Relaxed crystal structures

Mn5Ti(PO4)6 (P1), relaxed in r2SCAN+U:
{"group": "P1", "cell": {"a": 8.374, "b": 8.447, "c": 8.545, "alpha": 119.58, "beta": 118.69, "gamma": 90.01}, "sites": [["Mn", "1a", 0, 0, 0], ["Mn", "1a", 0.0651, 0.3502, 0.7042], ["Mn", "1a", 0.4963, 0.4972, 0.9917], ["Mn", "1a", 0.5658, 0.8535, 0.71], ["Mn", "1a", 0.6354, 0.2072, 0.4119], ["Ti", "1a", 0.1315, 0.7124, 0.4178], ["P", "1a", 0.3165, 0.8085, 0.9113], ["P", "1a", 0.3196, 0.3932, 0.2058], ["P", "1a", 0.3239, 0.1117, 0.5079], ["P", "1a", 0.7982, 0.8878, 0.484], ["P", "1a", 0.8127, 0.3113, 0.2011], ["P", "1a", 0.8241, 0.61, 0.9241], ["O", "1a", 0.1311, 0.8428, 0.8913], ["O", "1a", 0.1372, 0.2325, 0.0781], ["O", "1a", 0.1423, 0.0651, 0.3066], ["O", "1a", 0.3049, 0.6119, 0.8886], ["O", "1a", 0.3116, 0.41, 0.0284], ["O", "1a", 0.3153, 0.2789, 0.697], ["O", "1a", 0.3174, 0.7733, 0.7148], ["O", "1a", 0.3223, 0.5895, 0.3699], ["O", "1a", 0.3306, 0.9446, 0.5398], ["O", "1a", 0.497, 0.9642, 0.1096], ["O", "1a", 0.5015, 0.3632, 0.3381], ["O", "1a", 0.5081, 0.1626, 0.526], ["O", "1a", 0.626, 0.7278, 0.2631], ["O", "1a", 0.6308, 0.3492, 0.0782], ["O", "1a", 0.6345, 0.5439, 0.8929], ["O", "1a", 0.7736, 0.9053, 0.6559], ["O", "1a", 0.8038, 0.1175, 0.0287], ["O", "1a", 0.8069, 0.7762, 0.8929], ["O", "1a", 0.823, 0.0823, 0.5079], ["O", "1a", 0.8288, 0.3031, 0.3843], ["O", "1a", 0.8575, 0.4517, 0.7637], ["O", "1a", 0.9865, 0.8461, 0.5162], ["O", "1a", 0.9922, 0.4701, 0.3128], ["O", "1a", 0.9941, 0.6831, 0.1522]]}

MnV2(PO4)2 (P21/c), relaxed in r2SCAN+U:
{"group": "P2_1/c", "cell": {"a": 6.038, "b": 4.86, "c": 10.447, "beta": 88.44}, "sites": [["Mn", "2a", 0, 0, 0], ["V", "4e", 0.2559, 0.9894, 0.2744], ["P", "4e", 0.2518, 0.4244, 0.0971], ["O", "4e", 0.2336, 0.7372, 0.1045], ["O", "4e", 0.2455, 0.181, 0.4584], ["O", "4e", 0.0449, 0.2756, 0.1649], ["O", "4e", 0.4465, 0.3049, 0.1706]]}

NaMn2V2(PO4)3 (C2/c), relaxed in r2SCAN+U:
{"group": "C2/c", "cell": {"a": 11.975, "b": 12.617, "c": 6.561, "beta": 115.19}, "sites": [["Na", "4e", 0, 0.9703, 0.25], ["Mn", "4b", 0, 0.5, 0], ["Mn", "4e", 0, 0.2624, 0.25], ["V", "8f", 0.2816, 0.6621, 0.3672], ["P", "4e", 0, 0.7048, 0.25], ["P", "8f", 0.2336, 0.8936, 0.13], ["O", "8f", 0.4592, 0.7246, 0.54], ["O", "8f", 0.0948, 0.6257, 0.2331], ["O", "8f", 0.3325, 0.6656, 0.0959], ["O", "8f", 0.125, 0.4091, 0.3087], ["O", "8f", 0.2256, 0.8253, 0.3173], ["O", "8f", 0.3327, 0.4993, 0.3882]]}

NaCaMnV2(PO4)3 (C2/c), relaxed in r2SCAN+U:
{"group": "C2/c", "cell": {"a": 11.867, "b": 12.646, "c": 6.627, "beta": 113.21}, "sites": [["Na", "4e", 0, 0.9737, 0.25], ["Ca", "4b", 0, 0.5, 0], ["Mn", "4e", 0, 0.2587, 0.25], ["V", "8f", 0.2854, 0.6633, 0.3781], ["P", "4e", 0, 0.7086, 0.25], ["P", "8f", 0.2328, 0.8921, 0.1192], ["O", "8f", 0.4663, 0.7218, 0.544], ["O", "8f", 0.1009, 0.6296, 0.2594], ["O", "8f", 0.3334, 0.6659, 0.1016], ["O", "8f", 0.1273, 0.4063, 0.3318], ["O", "8f", 0.2262, 0.8255, 0.3088], ["O", "8f", 0.3323, 0.4984, 0.3952]]}

NaCaMnV2(PO4)3 (C2/c), relaxed in r2SCANh:
{"group": "C2/c", "cell": {"a": 11.822, "b": 12.594, "c": 6.607, "beta": 113.12}, "sites": [["Na", "4e", 0, 0.9732, 0.25], ["Ca", "4b", 0, 0.5, 0], ["Mn", "4e", 0, 0.2581, 0.25], ["V", "8f", 0.2855, 0.6638, 0.3788], ["P", "4e", 0, 0.7087, 0.25], ["P", "8f", 0.2329, 0.8922, 0.1184], ["O", "8f", 0.4665, 0.7217, 0.544], ["O", "8f", 0.1012, 0.6297, 0.2604], ["O", "8f", 0.3335, 0.6658, 0.1021], ["O", "8f", 0.1272, 0.4059, 0.3324], ["O", "8f", 0.226, 0.8258, 0.3083], ["O", "8f", 0.3318, 0.4988, 0.396]]}

LiCaMnV2(PO4)3 (Cc), relaxed in r2SCAN+U:
{"group": "Cc", "cell": {"a": 11.907, "b": 12.57, "c": 6.632, "beta": 113.53}, "sites": [["Li", "4a", 0.0029, 0.9614, 0.1046], ["Ca", "4a", 0.0004, 0.498, -0.0006], ["Mn", "4a", -0.0001, 0.2573, 0.2531], ["V", "4a", 0.283, 0.6627, 0.3784], ["V", "4a", 0.7125, 0.6633, 0.1185], ["P", "4a", -0.0015, 0.7111, 0.2484], ["P", "4a", 0.2333, 0.891, 0.1178], ["P", "4a", 0.7683, 0.8928, 0.3852], ["O", "4a", 0.4673, 0.7117, 0.5512], ["O", "4a", 0.5338, 0.7257, 0.9626], ["O", "4a", 0.098, 0.6329, 0.2478], ["O", "4a", 0.8972, 0.6308, 0.23], ["O", "4a", 0.3325, 0.6678, 0.104], ["O", "4a", 0.6679, 0.6678, 0.3976], ["O", "4a", 0.1288, 0.4094, 0.3351], ["O", "4a", 0.8727, 0.4067, 0.1682], ["O", "4a", 0.2268, 0.8248, 0.3081], ["O", "4a", 0.7722, 0.8271, 0.1921], ["O", "4a", 0.3356, 0.4993, 0.4075], ["O", "4a", 0.6651, 0.4966, 0.1022]]}

NaLiCa2Mn2V4(PO4)6 (P1), relaxed in r2SCAN+U:
{"group": "P1", "cell": {"a": 8.706, "b": 8.672, "c": 6.623, "alpha": 105.9, "beta": 105.71, "gamma": 93.81}, "sites": [["Li", "1a", 0.0588, 1.0701, 0.2775], ["Na", "1a", 0.9779, 0.0134, 0.7437], ["Ca", "1a", 0.508, 0.5061, -0.0053], ["Ca", "1a", 0.5061, 0.5088, 0.4948], ["Mn", "1a", 0.7374, 0.2592, 0.2466], ["Mn", "1a", 0.259, 0.74, 0.7483], ["V", "1a", 0.6217, 0.948, 0.3784], ["V", "1a", 0.0496, 0.3782, 0.1183], ["V", "1a", 0.3782, 0.0498, 0.6212], ["V", "1a", 0.9494, 0.6271, 0.883], ["P", "1a", 0.292, 0.7058, 0.2507], ["P", "1a", 0.7072, 0.2923, 0.7495], ["P", "1a", 0.341, 0.1248, 0.12], ["P", "1a", 0.8751, 0.6588, 0.3806], ["P", "1a", 0.6608, 0.8777, 0.8825], ["P", "1a", 0.1258, 0.342, 0.6195], ["O", "1a", 0.7413, 0.1906, 0.5411], ["O", "1a", 0.8117, 0.2559, 0.9544], ["O", "1a", 0.2586, 0.8101, 0.458], ["O", "1a", 0.1931, 0.7399, 0.042], ["O", "1a", 0.4731, 0.7259, 0.2649], ["O", "1a", 0.2675, 0.5264, 0.2427], ["O", "1a", 0.5288, 0.2687, 0.7429], ["O", "1a", 0.7291, 0.4737, 0.7636], ["O", "1a", 0.6649, 0.0015, 0.1024], ["O", "1a", 0.002, 0.3251, 0.3929], ["O", "1a", 0.3285, 0.0015, 0.8962], ["O", "1a", -0.0008, 0.6677, 0.6022], ["O", "1a", 0.7229, 0.5288, 0.3298], ["O", "1a", 0.4637, 0.2798, 0.1678], ["O", "1a", 0.279, 0.4668, 0.6681], ["O", "1a", 0.5351, 0.7226, 0.8324], ["O", "1a", 0.4009, 0.0507, 0.308], ["O", "1a", 0.9485, 0.5987, 0.1916], ["O", "1a", 0.5992, 0.9496, 0.6919], ["O", "1a", 0.0504, 0.4007, 0.8057], ["O", "1a", 0.8278, 0.8268, 0.3961], ["O", "1a", 0.169, 0.1644, 0.1099], ["O", "1a", 0.1657, 0.1685, 0.5983], ["O", "1a", 0.8312, 0.8381, 0.897]]}

Y2MnV2Si3O12 (I41/acd), relaxed in r2SCAN+U:
{"group": "I4_1/acd", "origin": 2, "cell": {"a": 12.127, "c": 11.996}, "sites": [["Y", "16e", 0.1201, 0, 0.25], ["Mn", "8b", 0, 0.25, 0.125], ["V", "16c", 0, 0, 0], ["Si", "16e", 0.3729, 0, 0.25], ["Si", "8a", 0, 0.25, 0.375], ["O", "32g", 0.0412, 0.0542, 0.6607], ["O", "32g", 0.6617, 0.036, 0.0562], ["O", "32g", 0.0579, 0.6626, 0.0375]]}

KLiCa2Mn2V4(PO4)6 (P1), relaxed in r2SCAN+U:
{"group": "P1", "cell": {"a": 8.798, "b": 8.748, "c": 6.629, "alpha": 106.12, "beta": 106.02, "gamma": 93.02}, "sites": [["Li", "1a", 0.0822, 0.0884, 0.2923], ["K", "1a", 0.9783, 0.016, 0.7397], ["Ca", "1a", 0.5146, 0.5116, 0.9906], ["Ca", "1a", 0.5098, 0.5135, 0.4889], ["Mn", "1a", 0.7397, 0.2548, 0.2444], ["Mn", "1a", 0.2565, 0.7425, 0.7473], ["V", "1a", 0.6181, 0.9442, 0.3742], ["V", "1a", 0.0532, 0.3803, 0.1208], ["V", "1a", 0.3844, 0.0518, 0.6258], ["V", "1a", 0.9471, 0.622, 0.8789], ["P", "1a", 0.289, 0.7076, 0.2507], ["P", "1a", 0.7084, 0.2906, 0.7496], ["P", "1a", 0.349, 0.1296, 0.1265], ["P", "1a", 0.8703, 0.6506, 0.3716], ["P", "1a", 0.6564, 0.8728, 0.8808], ["P", "1a", 0.1324, 0.3484, 0.6231], ["O", "1a", 0.7391, 0.1871, 0.5393], ["O", "1a", 0.8166, 0.2568, 0.9547], ["O", "1a", 0.2581, 0.8159, 0.4582], ["O", "1a", 0.1887, 0.7397, 0.0405], ["O", "1a", 0.4682, 0.7245, 0.2621], ["O", "1a", 0.2656, 0.5316, 0.2495], ["O", "1a", 0.5338, 0.2678, 0.7503], ["O", "1a", 0.7276, 0.4699, 0.7601], ["O", "1a", 0.6623, -0.0012, 0.0996], ["O", "1a", 0.007, 0.3265, 0.3956], ["O", "1a", 0.3302, 0.0061, 0.9003], ["O", "1a", 0.9941, 0.6683, 0.5972], ["O", "1a", 0.7243, 0.5189, 0.3238], ["O", "1a", 0.4719, 0.2798, 0.1736], ["O", "1a", 0.2794, 0.4758, 0.6734], ["O", "1a", 0.5274, 0.7235, 0.8283], ["O", "1a", 0.4053, 0.052, 0.3114], ["O", "1a", 0.9471, 0.5926, 0.1867], ["O", "1a", 0.6004, 0.9461, 0.6905], ["O", "1a", 0.0539, 0.4006, 0.8066], ["O", "1a", 0.81, 0.8094, 0.3697], ["O", "1a", 0.1833, 0.1782, 0.127], ["O", "1a", 0.1823, 0.18, 0.6028], ["O", "1a", 0.8206, 0.8225, 0.8944]]}

KLiCa2Mg2Mn2V2(PO4)6 (P1), relaxed in r2SCAN+U:
{"group": "P1", "cell": {"a": 8.773, "b": 8.72, "c": 6.589, "alpha": 106.22, "beta": 106.05, "gamma": 92.89}, "sites": [["Li", "1a", 0.0848, 0.0923, 0.3003], ["K", "1a", 0.9783, 0.0162, 0.7403], ["Ca", "1a", 0.5173, 0.5135, 0.988], ["Ca", "1a", 0.5096, 0.5146, 0.4861], ["Mn", "1a", 0.7402, 0.254, 0.244], ["Mn", "1a", 0.2549, 0.7423, 0.7462], ["V", "1a", 0.6175, 0.9425, 0.3695], ["V", "1a", 0.0541, 0.3802, 0.1256], ["Mg", "1a", 0.3827, 0.0589, 0.6347], ["Mg", "1a", 0.9403, 0.6274, 0.8768], ["P", "1a", 0.2837, 0.713, 0.2524], ["P", "1a", 0.7093, 0.2891, 0.7488], ["P", "1a", 0.3488, 0.1285, 0.1287], ["P", "1a", 0.8714, 0.6505, 0.37], ["P", "1a", 0.6526, 0.8719, 0.8724], ["P", "1a", 0.133, 0.3502, 0.631], ["O", "1a", 0.7406, 0.1849, 0.5375], ["O", "1a", 0.8179, 0.2547, 0.955], ["O", "1a", 0.2588, 0.8299, 0.461], ["O", "1a", 0.1775, 0.7382, 0.0387], ["O", "1a", 0.4619, 0.7247, 0.2536], ["O", "1a", 0.2618, 0.5397, 0.2656], ["O", "1a", 0.5344, 0.2644, 0.749], ["O", "1a", 0.7307, 0.469, 0.7603], ["O", "1a", 0.6653, 0.9972, 0.0965], ["O", "1a", 0.0082, 0.3234, 0.3994], ["O", "1a", 0.3319, 0.0066, 0.9001], ["O", "1a", 0.9934, 0.6661, 0.5981], ["O", "1a", 0.7245, 0.5189, 0.3211], ["O", "1a", 0.4713, 0.2799, 0.1761], ["O", "1a", 0.2796, 0.478, 0.6799], ["O", "1a", 0.5227, 0.7236, 0.8227], ["O", "1a", 0.4031, 0.0521, 0.3163], ["O", "1a", 0.9468, 0.5944, 0.1817], ["O", "1a", 0.5933, 0.9485, 0.6858], ["O", "1a", 0.0515, 0.4053, 0.8113], ["O", "1a", 0.811, 0.8101, 0.3694], ["O", "1a", 0.1823, 0.1774, 0.1273], ["O", "1a", 0.1883, 0.1833, 0.6146], ["O", "1a", 0.8134, 0.8136, 0.8761]]}

NaLiCa2Mn2V4(PO4)6 (C2/m), relaxed in r2SCAN+U:
{"group": "I2/m", "cell": {"a": 6.525, "b": 10.487, "c": 13.791, "beta": 90.23}, "sites": [["Na", "2a", 0, 0, 0], ["Li", "2c", 0.5, 0.5, 0], ["Mn", "2b", 0, 0.5, 0], ["Mn", "2d", 0.5, 0, 0], ["Ca", "4i", 0.6116, 0.5, 0.2469], ["V", "8j", 0.2467, 0.2469, 0.3668], ["P", "4i", 0.0788, 0.5, 0.2509], ["P", "8j", 0.2479, 0.2461, 0.5721], ["O", "8j", 0.2302, 0.3849, 0.2519], ["O", "8j", 0.2141, 0.3567, 0.4978], ["O", "8j", 0.2322, 0.3665, 0.0023], ["O", "8j", 0.0726, 0.2046, 0.6389], ["O", "8j", 0.0658, 0.2119, 0.8683], ["O", "4i", 0.9353, 0.5, 0.3383], ["O", "4i", 0.9401, 0.5, 0.1613]]}
